Relaxed structures from a DFT study of these cases:
- the reaction C3H9OSi* + H2O → C3H10OSi + OH* at a full inhibitor layer of (dimethylamino)trimethylsilane (bound by SiMe3(NMe2) + H* → SiC3H9* + C2H7N; 2.8 per nm²) on Cu2O(100) with 5.6 bridging OH per nm² (a model of copper's native oxide)
- the reaction C3H9Si* + H2O → C3H10OSi + H* at a full inhibitor layer of (dimethylamino)trimethylsilane (bound by SiMe3(NMe2) + H* → SiC3H9* + C2H7N; 2.8 per nm²) on Cu2O(100) with 5.6 bridging OH per nm² (a model of copper's native oxide)
- H2O adsorbed on a full inhibitor layer of (dimethylamino)trimethylsilane (bound by SiMe3(NMe2) + H* → SiC3H9* + C2H7N; 2.8 per nm²) on Cu2O(100) with 5.6 bridging OH per nm² (a model of copper's native oxide)

They can include metastable forms and reference structures, such as a clean host or a free molecule. Learned potentials proposed many of the starting structures, and made any amorphous part.

A slab (C12Cu64H50O41Si4), relaxed in r2SCAN+rVV10 with the first 56 atoms held:
171
Lattice="11.9648 0 0 0 11.9648 0 0 0 27.5" pbc="T T F"
H 2.984 0.804 6.008
H 8.967 0.816 6.012
H 5.975 3.802 6.002
H 11.955 3.81 6.005
H 2.991 6.791 6.003
H 8.97 6.787 6
H 5.982 9.79 6.003
H 11.963 9.783 6.015
O 5.976 2.989 6.521
O 11.957 2.994 6.521
O 2.989 5.976 6.522
O 8.971 5.975 6.521
O 5.98 8.975 6.521
O 11.962 8.967 6.53
O 2.984 11.954 6.526
O 8.966 11.963 6.525
Cu 1.565 0.014 7.71
Cu 4.402 0.014 7.711
Cu 7.549 0.019 7.711
Cu 10.384 0.017 7.71
Cu 1.411 3.013 7.706
Cu 4.558 3.011 7.706
Cu 7.394 3.013 7.707
Cu 10.54 3.014 7.707
Cu 1.57 6.001 7.706
Cu 4.406 5.999 7.708
Cu 7.552 5.999 7.706
Cu 10.388 6.001 7.708
Cu 1.416 8.988 7.714
Cu 4.563 8.997 7.706
Cu 7.397 8.995 7.708
Cu 10.542 8.988 7.713
O 5.975 0.001 8.656
O 2.984 2.989 8.651
O 8.967 2.991 8.653
O 5.98 5.982 8.652
O 11.962 5.983 8.652
O 2.992 8.972 8.655
O 8.968 8.971 8.656
O 11.957 11.963 8.655
Cu 2.983 1.487 9.713
Cu 5.978 1.505 9.71
Cu 8.969 1.488 9.714
Cu 11.959 1.503 9.708
Cu 2.985 4.491 9.708
Cu 5.98 4.481 9.716
Cu 8.97 4.493 9.71
Cu 11.96 4.482 9.714
Cu 2.989 7.469 9.715
Cu 5.978 7.486 9.708
Cu 8.969 7.469 9.718
Cu 11.961 7.485 9.71
Cu 2.986 10.476 9.71
Cu 5.977 10.463 9.717
Cu 8.969 10.476 9.71
Cu 11.958 10.46 9.715
O 5.895 2.99 10.785
O 11.842 2.994 10.784
O 2.966 5.978 10.789
O 8.981 5.976 10.794
O 0.054 8.97 10.791
O 6.065 8.97 10.786
O 2.981 11.963 10.79
O 9.042 11.959 10.792
Cu 4.37 2.996 11.814
Cu 7.473 5.947 11.849
Cu 4.477 5.981 11.843
Cu 1.56 8.994 11.849
Cu 7.574 8.963 11.843
Cu 4.487 11.934 11.847
Cu 1.506 0.038 11.888
Cu 10.541 0.004 11.873
Cu 7.362 2.923 11.877
Cu 10.354 2.945 11.876
Cu 1.332 3.006 11.897
Cu 1.487 5.979 11.887
Cu 10.462 6.017 11.889
Cu 4.582 8.98 11.86
Cu 10.569 8.958 11.913
Cu 7.549 11.948 11.864
O 8.844 2.861 12.939
O 2.871 3.017 12.886
O 5.975 5.943 12.917
O 9.052 8.924 12.941
O 3.075 9.014 12.898
O 6.014 11.922 12.879
O 0.043 0.078 12.986
O 11.96 6.03 12.965
Cu 2.968 1.438 13.815
Cu 5.771 1.501 13.833
Cu 5.813 4.334 13.811
Cu 8.763 4.466 13.831
Cu 3.055 4.592 13.811
Cu 8.851 7.335 13.844
Cu 3.127 7.434 13.834
Cu 6.199 10.359 13.818
Cu 3.015 10.592 13.838
Cu 9.102 1.3 13.886
Cu 11.736 1.71 13.902
Cu 11.622 4.471 13.884
Cu 6.13 7.519 13.859
Cu 0.284 7.607 13.877
Cu 0.212 10.397 13.86
Cu 9.214 10.486 13.892
O 5.506 2.915 14.975
O 8.582 5.902 14.985
O 3.178 6.003 15.003
O 6.426 8.95 14.986
O 2.9 0.041 15.057
O 11.271 3.112 15.09
O 0.583 9.01 15.061
O 9.415 11.882 15.088
H 10.361 11.923 15.311
H 4.045 5.96 15.428
H 1.29 0.128 15.62
H 3.658 0.103 15.652
H 9.274 5.855 15.656
O 0.331 0.271 15.805
H 8.18 3.322 16.331
H 9.911 8.004 16.349
H 1.852 4.334 16.445
H 3.877 9.908 16.4
H 6.711 11.556 16.415
H 1.897 2.578 16.525
H 0.998 6.372 16.456
H 7.88 1.612 16.62
Si 5.777 2.926 16.605
Si 6.231 9.134 16.619
Si 11.552 3.335 16.701
H 5.755 5.391 16.689
H 10.89 5.755 16.671
H 3.971 8.18 16.659
Si 0.308 8.767 16.675
H 10.01 9.719 16.713
H 0.268 0.378 16.759
H 7.399 6.959 16.85
C 7.583 2.619 16.922
C 1.429 3.467 16.959
C 10.431 8.741 16.968
C 4.4 9.136 16.972
H 8.099 10.703 17.036
H 4.995 0.602 17.104
C 7.012 10.757 17.098
H 10.221 1.26 17.231
H 4.175 4.725 17.178
C 1.128 7.171 17.185
H 3.672 1.785 17.262
C 5.258 4.596 17.253
H 9.578 4.712 17.293
C 10.658 4.878 17.278
H 2.203 7.321 17.295
C 4.735 1.61 17.435
H 1.873 10.618 17.364
C 7.043 7.725 17.543
C 10.866 1.948 17.78
C 1.027 10.088 17.804
H 7.846 2.747 17.975
H 1.71 3.525 18.015
H 10.194 8.533 18.015
H 4.17 9.277 18.031
H 0.737 6.832 18.148
H 7.905 8.079 18.11
H 0.271 10.814 18.113
H 6.739 11.056 18.115
H 6.349 7.254 18.242
H 11.66 1.378 18.276
H 5.537 4.727 18.302
H 10.955 5.122 18.303
H 4.898 1.63 18.517
H 10.26 2.376 18.581
H 1.392 9.601 18.713

A slab (C12Cu64H48O40Si4), relaxed in r2SCAN+rVV10 with the first 56 atoms held:
168
Lattice="11.9648 0 0 0 11.9648 0 0 0 27.5" pbc="T T F"
H 2.984 0.804 6.008
H 8.967 0.816 6.012
H 5.975 3.802 6.002
H 11.955 3.81 6.005
H 2.991 6.791 6.003
H 8.97 6.787 6
H 5.982 9.79 6.003
H 11.963 9.783 6.015
O 5.976 2.989 6.521
O 11.957 2.994 6.521
O 2.989 5.976 6.522
O 8.971 5.975 6.521
O 5.98 8.975 6.521
O 11.962 8.967 6.53
O 2.984 11.954 6.526
O 8.966 11.963 6.525
Cu 1.565 0.014 7.71
Cu 4.402 0.014 7.711
Cu 7.549 0.019 7.711
Cu 10.384 0.017 7.71
Cu 1.411 3.013 7.706
Cu 4.558 3.011 7.706
Cu 7.394 3.013 7.707
Cu 10.54 3.014 7.707
Cu 1.57 6.001 7.706
Cu 4.406 5.999 7.708
Cu 7.552 5.999 7.706
Cu 10.388 6.001 7.708
Cu 1.416 8.988 7.714
Cu 4.563 8.997 7.706
Cu 7.397 8.995 7.708
Cu 10.542 8.988 7.713
O 5.975 0.001 8.656
O 2.984 2.989 8.651
O 8.967 2.991 8.653
O 5.98 5.982 8.652
O 11.962 5.983 8.652
O 2.992 8.972 8.655
O 8.968 8.971 8.656
O 11.957 11.963 8.655
Cu 2.983 1.487 9.713
Cu 5.978 1.505 9.71
Cu 8.969 1.488 9.714
Cu 11.959 1.503 9.708
Cu 2.985 4.491 9.708
Cu 5.98 4.481 9.716
Cu 8.97 4.493 9.71
Cu 11.96 4.482 9.714
Cu 2.989 7.469 9.715
Cu 5.978 7.486 9.708
Cu 8.969 7.469 9.718
Cu 11.961 7.485 9.71
Cu 2.986 10.476 9.71
Cu 5.977 10.463 9.717
Cu 8.969 10.476 9.71
Cu 11.958 10.46 9.715
O 8.949 -0.001 10.792
O 5.892 2.992 10.785
O 11.873 2.988 10.782
O 2.966 5.976 10.79
O 8.998 5.979 10.792
O 0.073 8.969 10.792
O 6.06 8.971 10.79
O 3.008 11.961 10.791
Cu 4.378 2.983 11.828
Cu 10.361 2.989 11.827
Cu 1.584 8.951 11.846
Cu 7.567 8.983 11.849
Cu 7.466 0.014 11.885
Cu 1.377 2.966 11.87
Cu 7.362 3.008 11.873
Cu 1.486 5.96 11.887
Cu 4.466 6.008 11.858
Cu 7.503 5.987 11.864
Cu 10.484 5.999 11.883
Cu 4.585 8.952 11.877
Cu 10.563 8.985 11.881
Cu 1.514 11.948 11.865
Cu 4.496 11.943 11.88
Cu 10.446 11.922 11.863
O 2.883 2.955 12.902
O 8.869 3.021 12.903
O 5.985 6.021 12.902
O 3.082 8.921 12.92
O 9.062 9.015 12.927
O -0.001 11.902 12.907
O 5.981 0.009 12.974
O 0.003 5.968 12.979
Cu 3.01 1.373 13.829
Cu 8.867 1.446 13.843
Cu 11.728 1.501 13.833
Cu 2.899 4.532 13.842
Cu 5.743 4.463 13.837
Cu 8.992 4.6 13.834
Cu 5.775 1.615 13.857
Cu 11.759 4.358 13.853
Cu 2.987 7.349 13.869
Cu 9.062 7.434 13.861
Cu 0.221 7.537 13.913
Cu 6.218 7.565 13.866
Cu 0.252 10.359 13.871
Cu 6.183 10.396 13.902
Cu 3.091 10.501 13.857
Cu 8.942 10.589 13.87
O 8.772 0.046 15.046
O 11.453 2.916 14.977
O 5.462 3.052 14.986
O 9.054 6.007 15.037
O 0.548 8.963 15.04
O 6.498 8.968 15.03
O 3.077 11.93 15.031
O 2.833 5.93 15.051
H 3.912 0.018 15.513
H 9.893 5.96 15.515
H 3.594 5.869 15.641
H 9.514 0.101 15.66
H 8.102 2.567 16.333
H 2.135 3.388 16.32
H 1.895 1.655 16.538
H 7.873 4.303 16.536
H 9.964 8.175 16.548
H 3.958 9.766 16.523
H 9.941 9.927 16.51
Si 11.723 2.875 16.608
Si 5.731 3.094 16.618
H 6.931 6.496 16.622
H 3.93 8.013 16.554
H 0.961 11.451 16.607
Si 6.262 8.891 16.67
Si 0.304 9.055 16.678
H 5.595 0.639 16.82
H 11.611 5.327 16.8
H 1.373 6.813 16.8
H 7.253 11.17 16.772
H 11.061 0.503 16.913
C 1.579 2.639 16.894
C 7.553 3.323 16.903
H 5.086 5.472 16.95
C 4.423 8.889 16.985
C 10.427 9.067 16.981
H 4.042 1.396 17.247
H 10.048 4.59 17.232
C 5.127 1.482 17.335
H 9.699 1.585 17.295
H 3.711 4.396 17.3
C 11.132 4.493 17.322
C 7.041 7.325 17.323
C 1.072 10.631 17.319
C 10.778 1.454 17.373
C 4.791 4.515 17.388
H 8.111 7.46 17.481
C 1.07 7.573 17.526
C 7.045 10.376 17.494
H 2.142 10.509 17.49
H 1.861 2.731 17.947
H 7.838 3.24 17.955
H 10.189 9.085 18.048
H 7.998 10.105 17.951
H 1.964 7.861 18.082
H 4.195 8.913 18.054
H 0.372 7.116 18.229
H 6.593 7.033 18.277
H 6.401 10.783 18.277
H 0.611 10.93 18.263
H 5.385 1.392 18.394
H 11.024 1.365 18.435
H 11.39 4.588 18.38
H 5.028 4.582 18.455

A slab (C9Cu64H40O40Si3), relaxed in r2SCAN+rVV10 with the first 56 atoms held:
156
Lattice="11.9648 0 0 0 11.9648 0 0 0 27.5" pbc="T T F"
H 2.984 0.804 6.008
H 8.967 0.816 6.012
H 5.975 3.802 6.002
H 11.955 3.81 6.005
H 2.991 6.791 6.003
H 8.97 6.787 6
H 5.982 9.79 6.003
H 11.963 9.783 6.015
O 5.976 2.989 6.521
O 11.957 2.994 6.521
O 2.989 5.976 6.522
O 8.971 5.975 6.521
O 5.98 8.975 6.521
O 11.962 8.967 6.53
O 2.984 11.954 6.526
O 8.966 11.963 6.525
Cu 1.565 0.014 7.71
Cu 4.402 0.014 7.711
Cu 7.549 0.019 7.711
Cu 10.384 0.017 7.71
Cu 1.411 3.013 7.706
Cu 4.558 3.011 7.706
Cu 7.394 3.013 7.707
Cu 10.54 3.014 7.707
Cu 1.57 6.001 7.706
Cu 4.406 5.999 7.708
Cu 7.552 5.999 7.706
Cu 10.388 6.001 7.708
Cu 1.416 8.988 7.714
Cu 4.563 8.997 7.706
Cu 7.397 8.995 7.708
Cu 10.542 8.988 7.713
O 5.975 0.001 8.656
O 2.984 2.989 8.651
O 8.967 2.991 8.653
O 5.98 5.982 8.652
O 11.962 5.983 8.652
O 2.992 8.972 8.655
O 8.968 8.971 8.656
O 11.957 11.963 8.655
Cu 2.983 1.487 9.713
Cu 5.978 1.505 9.71
Cu 8.969 1.488 9.714
Cu 11.959 1.503 9.708
Cu 2.985 4.491 9.708
Cu 5.98 4.481 9.716
Cu 8.97 4.493 9.71
Cu 11.96 4.482 9.714
Cu 2.989 7.469 9.715
Cu 5.978 7.486 9.708
Cu 8.969 7.469 9.718
Cu 11.961 7.485 9.71
Cu 2.986 10.476 9.71
Cu 5.977 10.463 9.717
Cu 8.969 10.476 9.71
Cu 11.958 10.46 9.715
O 5.901 2.99 10.791
O 11.913 2.991 10.786
O 3.027 5.978 10.787
O 8.952 5.977 10.791
O 0.04 8.97 10.792
O 5.993 8.969 10.791
O 3.007 11.962 10.791
O 8.985 11.962 10.791
Cu 10.397 2.977 11.828
Cu 10.463 6.001 11.844
Cu 7.501 8.964 11.839
Cu 1.524 0.002 11.873
Cu 1.422 2.991 11.876
Cu 4.4 2.977 11.856
Cu 7.38 2.964 11.871
Cu 7.472 5.948 11.884
Cu 1.534 5.996 11.855
Cu 4.504 5.982 11.886
Cu 1.532 8.993 11.87
Cu 4.528 8.994 11.893
Cu 10.508 8.965 11.855
Cu 4.491 11.94 11.879
Cu 10.492 11.949 11.854
Cu 7.502 11.96 11.881
O 8.895 2.945 12.894
O 2.912 2.983 12.94
O 0.018 6.027 12.886
O 3.028 9.032 12.947
O 9 8.955 12.9
O 5.996 11.93 12.939
O 0.027 11.962 12.933
O 5.989 5.942 12.974
Cu 9.08 1.377 13.834
Cu 11.858 1.594 13.84
Cu 8.978 4.527 13.82
Cu 11.826 4.453 13.814
Cu 2.984 4.594 13.835
Cu 8.993 7.379 13.844
Cu 2.907 1.404 13.889
Cu 5.764 1.512 13.893
Cu 5.78 4.341 13.861
Cu 3.028 7.456 13.878
Cu 6.172 7.508 13.915
Cu 0.015 7.573 13.874
Cu 0.024 10.385 13.881
Cu 6.183 10.365 13.879
Cu 9.094 10.52 13.856
Cu 2.944 10.578 13.93
O 5.522 2.93 15.036
O 11.642 3.036 14.974
O 8.925 5.941 15.002
O 3.002 6.019 15.03
O 6.422 8.948 15.03
O 9.183 11.939 15.035
O 2.819 0.017 15.123
O 11.948 8.974 15.08
H 3.832 5.988 15.525
H 10.049 11.943 15.464
H 9.693 5.937 15.586
H 0.795 8.969 15.602
H 3.593 0.057 15.699
H 8.279 3.466 16.236
H 2.374 2.612 16.304
H 8.023 1.744 16.534
H 2.099 4.343 16.531
H 6.792 11.477 16.505
Si 5.9 2.993 16.647
Si 11.946 3.106 16.598
H 5.749 5.454 16.597
Si 6.457 9.019 16.684
H 11.914 0.66 16.897
C 7.732 2.748 16.857
C 1.802 3.349 16.876
H 11.431 5.502 16.851
H 4.041 9.524 16.869
H 7.434 6.726 16.976
H 4.318 7.793 17.038
H 5.193 0.666 17.14
H 8.647 7.992 17.097
H 10.3 1.349 17.205
H 9.976 4.533 17.203
C 7.117 10.689 17.189
H 8.209 10.693 17.153
C 11.059 4.584 17.322
H 4.275 4.744 17.297
C 5.365 4.674 17.264
C 4.711 8.778 17.309
C 11.373 1.498 17.351
C 7.618 7.728 17.361
H 3.902 1.81 17.55
C 4.979 1.65 17.562
H 8.054 2.879 17.894
H 2.074 3.254 17.931
H 6.806 10.962 18.2
H 5.744 4.892 18.265
H 11.568 1.465 18.426
H 11.268 4.674 18.392
H 4.65 8.87 18.397
H 7.553 7.696 18.453
H 5.3 1.616 18.608

A slab (C9Cu64H40O40Si3), relaxed in r2SCAN+rVV10 with the first 56 atoms held:
156
Lattice="11.9648 0 0 0 11.9648 0 0 0 27.5" pbc="T T F"
H 2.984 0.804 6.008
H 8.967 0.816 6.012
H 5.975 3.802 6.002
H 11.955 3.81 6.005
H 2.991 6.791 6.003
H 8.97 6.787 6
H -0.001 9.783 6.015
H 5.982 9.79 6.003
O 5.976 2.989 6.521
O 11.957 2.994 6.521
O 2.989 5.976 6.522
O 8.971 5.975 6.521
O 5.98 8.975 6.521
O 11.962 8.967 6.53
O 2.984 11.954 6.526
O 8.966 11.963 6.525
Cu 1.565 0.014 7.71
Cu 4.402 0.014 7.711
Cu 7.549 0.019 7.712
Cu 10.384 0.017 7.71
Cu 1.411 3.013 7.706
Cu 4.558 3.011 7.706
Cu 7.394 3.013 7.707
Cu 10.54 3.014 7.707
Cu 1.57 6.001 7.706
Cu 4.406 5.999 7.708
Cu 7.552 5.999 7.706
Cu 10.388 6.001 7.708
Cu 1.416 8.988 7.714
Cu 4.563 8.997 7.706
Cu 7.397 8.995 7.708
Cu 10.542 8.988 7.713
O 5.975 0.001 8.656
O 2.984 2.988 8.651
O 8.967 2.99 8.653
O 5.98 5.982 8.652
O 11.962 5.983 8.652
O 2.992 8.972 8.655
O 8.968 8.971 8.656
O 11.957 11.963 8.655
Cu 2.983 1.487 9.714
Cu 5.978 1.505 9.71
Cu 8.969 1.488 9.714
Cu 11.958 1.503 9.708
Cu 2.985 4.491 9.708
Cu 5.98 4.481 9.716
Cu 8.97 4.493 9.71
Cu 11.96 4.482 9.714
Cu 2.989 7.469 9.715
Cu 5.978 7.486 9.708
Cu 8.969 7.469 9.718
Cu 11.961 7.485 9.71
Cu 2.986 10.476 9.71
Cu 5.977 10.464 9.717
Cu 8.969 10.476 9.71
Cu 11.958 10.46 9.715
O 5.899 2.989 10.79
O 11.921 2.991 10.786
O 3.023 5.978 10.788
O 8.952 5.976 10.792
O 0.041 8.97 10.792
O 6.002 8.97 10.791
O 2.997 11.962 10.792
O 8.982 11.962 10.791
Cu 10.403 2.978 11.825
Cu 10.461 6.001 11.846
Cu 7.509 8.962 11.843
Cu 1.514 0.002 11.874
Cu 1.427 2.994 11.88
Cu 4.399 2.978 11.857
Cu 7.38 2.964 11.867
Cu 1.531 5.997 11.858
Cu 4.501 5.987 11.885
Cu 7.47 5.953 11.883
Cu 1.534 8.992 11.869
Cu 4.536 8.995 11.893
Cu 10.51 8.962 11.856
Cu 4.482 11.934 11.877
Cu 10.488 11.95 11.856
Cu 7.497 11.956 11.878
O 0.019 -0.001 12.937
O 8.898 2.944 12.887
O 2.915 2.989 12.946
O 0.015 6.028 12.89
O 9.007 8.948 12.906
O 3.033 9.031 12.943
O 5.989 11.919 12.934
O 5.987 5.955 12.973
Cu 9.065 1.379 13.832
Cu 11.85 1.598 13.843
Cu 8.961 4.522 13.821
Cu 11.818 4.456 13.821
Cu 2.994 4.601 13.837
Cu 2.899 1.407 13.89
Cu 5.77 1.507 13.881
Cu 5.795 4.353 13.86
Cu 8.987 7.372 13.85
Cu 3.04 7.458 13.881
Cu 6.17 7.517 13.923
Cu 0.025 7.573 13.88
Cu 0.031 10.387 13.885
Cu 6.183 10.366 13.891
Cu 9.089 10.515 13.858
Cu 2.938 10.577 13.927
O 5.54 2.93 15.019
O 11.627 3.038 14.978
O 8.904 5.933 15.006
O 3.017 6.024 15.036
O 6.425 8.952 15.044
O 9.163 11.94 15.032
O 2.801 0.017 15.119
O 0.001 8.975 15.084
H 3.848 5.99 15.528
H 10.026 11.949 15.469
H 9.668 5.923 15.596
H 0.818 8.973 15.599
H 3.568 0.058 15.705
H 2.369 2.645 16.278
H 8.272 3.45 16.253
H 8.027 1.725 16.537
H 2.074 4.365 16.548
H 6.872 11.466 16.534
Si 5.894 2.961 16.636
Si 11.937 3.102 16.602
H 5.738 5.419 16.643
Si 6.46 9.016 16.699
H 11.921 0.653 16.884
C 7.726 2.724 16.865
C 1.792 3.36 16.873
H 11.403 5.492 16.867
H 4.058 9.581 16.892
H 7.396 6.702 16.969
H 4.29 7.84 17.03
H 5.201 0.618 17.053
H 8.626 7.946 17.124
H 10.307 1.331 17.214
H 9.958 4.51 17.221
H 8.25 10.636 17.208
C 7.159 10.667 17.219
C 11.38 1.485 17.35
C 5.34 4.624 17.281
C 11.041 4.57 17.336
H 4.249 4.691 17.288
C 4.708 8.809 17.319
C 7.591 7.695 17.373
C 4.965 1.588 17.498
H 3.887 1.738 17.461
H 8.037 2.85 17.906
H 2.076 3.245 17.923
H 6.835 10.945 18.226
H 5.693 4.818 18.297
H 11.586 1.446 18.422
H 11.254 4.657 18.405
H 4.649 8.884 18.408
H 5.258 1.526 18.55
H 7.512 7.648 18.463

A slab (C12Cu64H50O41Si4), relaxed in r2SCAN+rVV10 with the first 56 atoms held:
171
Lattice="11.9648 0 0 0 11.9648 0 0 0 27.5" pbc="T T F"
H 2.984 0.804 6.008
H 8.967 0.816 6.012
H 5.975 3.802 6.002
H 11.955 3.81 6.005
H 2.991 6.791 6.003
H 8.97 6.787 6
H 5.982 9.79 6.003
H 11.963 9.783 6.015
O 5.976 2.989 6.521
O 11.957 2.994 6.521
O 2.989 5.976 6.522
O 8.971 5.975 6.521
O 5.98 8.975 6.521
O 11.962 8.967 6.53
O 2.984 11.954 6.526
O 8.966 11.963 6.525
Cu 1.565 0.014 7.71
Cu 4.402 0.014 7.711
Cu 7.549 0.019 7.711
Cu 10.384 0.017 7.71
Cu 1.411 3.013 7.706
Cu 4.558 3.011 7.706
Cu 7.394 3.013 7.707
Cu 10.54 3.014 7.707
Cu 1.57 6.001 7.706
Cu 4.406 5.999 7.708
Cu 7.552 5.999 7.706
Cu 10.388 6.001 7.708
Cu 1.416 8.988 7.714
Cu 4.563 8.997 7.706
Cu 7.397 8.995 7.708
Cu 10.542 8.988 7.713
O 5.975 0.001 8.656
O 2.984 2.989 8.651
O 8.967 2.991 8.653
O 5.98 5.982 8.652
O 11.962 5.983 8.652
O 2.992 8.972 8.655
O 8.968 8.971 8.656
O 11.957 11.963 8.655
Cu 2.983 1.487 9.713
Cu 5.978 1.505 9.71
Cu 8.969 1.488 9.714
Cu 11.959 1.503 9.708
Cu 2.985 4.491 9.708
Cu 5.98 4.481 9.716
Cu 8.97 4.493 9.71
Cu 11.96 4.482 9.714
Cu 2.989 7.469 9.715
Cu 5.978 7.486 9.708
Cu 8.969 7.469 9.718
Cu 11.961 7.485 9.71
Cu 2.986 10.476 9.71
Cu 5.977 10.463 9.717
Cu 8.969 10.476 9.71
Cu 11.958 10.46 9.715
O 2.998 -0.001 10.792
O 5.863 2.986 10.788
O 11.875 2.991 10.781
O 3.059 5.98 10.79
O 8.967 5.977 10.792
O 0.081 8.97 10.788
O 6.037 8.97 10.788
O 8.949 11.961 10.791
Cu 1.491 0.022 11.847
Cu 10.353 2.976 11.815
Cu 7.541 8.939 11.847
Cu 1.591 8.973 11.843
Cu 10.461 11.951 11.842
Cu 1.378 3.046 11.872
Cu 4.372 3.024 11.876
Cu 7.317 2.962 11.901
Cu 7.49 5.929 11.887
Cu 1.566 5.989 11.863
Cu 4.559 5.963 11.87
Cu 10.472 6.002 11.85
Cu 4.587 8.977 11.911
Cu 10.561 8.954 11.862
Cu 4.479 11.921 11.888
Cu 7.469 11.957 11.889
O 11.958 0.023 12.916
O 8.856 2.949 12.891
O 2.86 3.106 12.937
O 0.035 6.017 12.882
O 9.053 8.917 12.899
O 3.07 9.013 12.94
O 6.026 5.884 12.983
O 5.976 11.908 12.964
Cu 9.045 1.375 13.815
Cu 2.779 1.503 13.832
Cu 11.801 1.635 13.806
Cu 8.952 4.529 13.818
Cu 11.758 4.473 13.835
Cu 8.996 7.34 13.839
Cu 0.222 7.582 13.82
Cu 9.111 10.497 13.834
Cu 2.872 10.601 13.844
Cu 5.637 1.499 13.887
Cu 5.754 4.255 13.905
Cu 3.119 4.667 13.882
Cu 3.234 7.45 13.888
Cu 6.187 7.533 13.854
Cu 6.263 10.327 13.871
Cu 0.15 10.416 13.864
O 2.603 0.068 14.988
O 11.499 3.054 14.972
O 0.451 8.988 14.992
O 9.175 11.927 15.004
O 5.286 2.855 15.096
O 8.882 5.927 15.059
O 3.432 6.052 15.082
O 6.556 8.921 15.052
H 4.377 6.01 15.307
H 10.047 0 15.419
H 7.27 5.843 15.619
H 3.298 0.119 15.655
H 9.638 5.869 15.655
O 6.312 5.697 15.803
H 2.22 2.673 16.314
H 3.92 9.931 16.332
H 7.834 1.627 16.447
H 0.712 6.369 16.407
H 9.853 8.051 16.375
H 6.964 11.565 16.442
H 7.878 3.384 16.523
Si 11.777 3.04 16.6
H 1.9 4.377 16.614
Si 0.251 8.793 16.623
H 4.901 0.211 16.687
H 11.783 0.575 16.676
Si 5.571 2.631 16.707
H 4.015 8.22 16.714
Si 6.28 9.169 16.665
H 9.966 9.77 16.686
H 6.248 5.59 16.757
C 1.616 3.365 16.911
H 1.466 10.94 16.877
C 7.413 2.495 16.96
H 2.111 7.211 17.022
C 10.383 8.799 16.971
C 4.439 9.199 16.958
H 10.982 5.353 17.116
C 1.024 7.163 17.091
H 10.197 1.22 17.175
C 11.279 1.363 17.245
H 4.247 4.711 17.239
C 7.103 10.765 17.169
C 4.671 1.093 17.288
H 3.591 1.263 17.3
H 9.663 4.163 17.257
H 8.179 10.617 17.265
C 10.724 4.341 17.437
H 7.844 7.319 17.362
C 1.065 10.191 17.563
C 4.893 4.022 17.786
C 6.998 7.85 17.799
H 7.697 2.44 18.015
H 1.885 3.235 17.963
H 10.148 8.63 18.026
H 4.202 9.419 18.003
H 0.757 6.862 18.109
H 6.241 7.126 18.108
H 6.724 11.103 18.136
H 1.895 9.82 18.167
H 0.358 10.687 18.23
H 4.965 0.854 18.315
H 11.564 1.233 18.292
H 5.691 4.59 18.278
H 10.881 4.313 18.52
H 4.29 3.596 18.591
H 7.361 8.34 18.707
